Relaxed structures from a DFT study of these cases:
- solid Cu(C7H11N2)2 (C7H11N2 has SMILES CC([NH-])=CC1=NCCC1); molecular crystal, 2 formula units per primitive cell
- gaseous Cu(C7H11N2)2 (C7H11N2 has SMILES CC([NH-])=CC1=NCCC1); 2 formula units per primitive cell

They can include metastable forms, forms that only their symmetry keeps from distorting, and reference structures, such as a clean host or a free molecule. Many lattices were held, and may come from another functional.

The crystal (Cu(C7H11N2)2, net moment 2 μB), relaxed in rev-vdW-DF2 with the lattice free:
{"group": "P-1", "cell": {"a": 7.591, "b": 8.703, "c": 10.72, "alpha": 77.21, "beta": 87.37, "gamma": 87.93}, "sites": [["C", "2i", 0.1132, 0.4132, 0.8182], ["C", "2i", 0.1463, 0.5693, 0.7265], ["C", "2i", 0.1922, 0.6974, 0.7773], ["C", "2i", 0.1937, 0.0913, 0.0956], ["C", "2i", 0.2176, 0.9353, 0.1897], ["C", "2i", 0.2355, 0.8468, 0.7038], ["C", "2i", 0.2748, 0.059, 0.5347], ["C", "2i", 0.2763, 0.9828, 0.7644], ["C", "2i", 0.2925, 0.808, 0.1434], ["C", "2i", 0.3205, 0.6556, 0.218], ["C", "2i", 0.3355, 0.4397, 0.3855], ["C", "2i", 0.3358, 0.3752, 0.2634], ["C", "2i", 0.3485, 0.1074, 0.6511], ["C", "2i", 0.3839, 0.5196, 0.1585], ["Cu", "2i", 0.2067, 0.7486, 0.4585], ["H", "2i", 0.0239, 0.3408, 0.7786], ["H", "2i", 0.056, 0.4297, 0.9108], ["H", "2i", 0.0989, 0.1702, 0.1332], ["H", "2i", 0.1039, 0.4729, 0.5824], ["H", "2i", 0.1184, 0.0276, 0.3302], ["H", "2i", 0.1472, 0.0738, 0.0041], ["H", "2i", 0.1484, 0.1228, 0.5065], ["H", "2i", 0.1533, 0.0244, 0.807], ["H", "2i", 0.1962, 0.6799, 0.8812], ["H", "2i", 0.2019, 0.3377, 0.2504], ["H", "2i", 0.2371, 0.3822, 0.4574], ["H", "2i", 0.2388, 0.3457, 0.8374], ["H", "2i", 0.3097, 0.2286, 0.657], ["H", "2i", 0.3208, 0.1516, 0.0745], ["H", "2i", 0.3229, 0.524, 0.0664], ["H", "2i", 0.3235, 0.8262, 0.0409], ["H", "2i", 0.366, 0.0817, 0.4502], ["H", "2i", 0.3702, 0.9474, 0.8418], ["H", "2i", 0.4285, 0.2746, 0.2657], ["H", "2i", 0.4657, 0.4222, 0.4302], ["H", "2i", 0.4719, 0.4754, 0.8607], ["H", "2i", 0.4937, 0.1008, 0.646], ["N", "2i", 0.1366, 0.5783, 0.6015], ["N", "2i", 0.168, 0.9234, 0.3121], ["N", "2i", 0.2429, 0.8889, 0.5767], ["N", "2i", 0.2935, 0.6098, 0.3439]]}

A free molecule (14 C, 1 Cu, 22 H and 4 N atoms, net moment 1 μB), relaxed in rev-vdW-DF2:
41
pbc="F F F"
H -3.594 -2.579 0.141
H 3.218 3.046 0.077
H -1.086 -0.253 2.419
H -0.183 1.879 -1.909
H -3.327 -0.924 3.212
H -2.316 -2.386 3.257
H -3.887 -2.42 2.417
H 1.68 3.174 -2.994
H 2.497 4.19 -1.777
H 0.724 4.258 -1.959
H -3.055 -3.159 -2.351
H -3.663 -1.523 -2.683
H 4.365 0.669 1.533
H 3.857 2.12 2.424
H 0.148 -0.546 -2.995
H -1.398 0.327 -3.13
H 0.964 -0.868 2.821
H 2.29 -1.457 1.805
H -1.956 -1.647 -4.439
H -0.92 -2.684 -3.424
H 2.351 0.838 3.841
H 3.593 -0.416 3.592
C -2.755 -1.884 0.13
C 2.392 2.336 0.049
C -2.312 -1.364 1.356
C 1.434 2.477 -0.965
C -2.192 -1.57 -1.116
C 2.382 1.32 1.018
N -1.301 -0.509 1.452
N 0.383 1.672 -1.083
N -1.151 -0.774 -1.331
N 1.459 0.378 1.162
C -3.006 -1.801 2.627
C 1.6 3.59 -1.976
C -2.758 -2.102 -2.421
C 3.504 1.156 2.029
C -0.928 -0.614 -2.776
C 1.843 -0.543 2.245
C -1.617 -1.831 -3.41
C 2.871 0.235 3.079
Cu -0.15 0.19 0.052
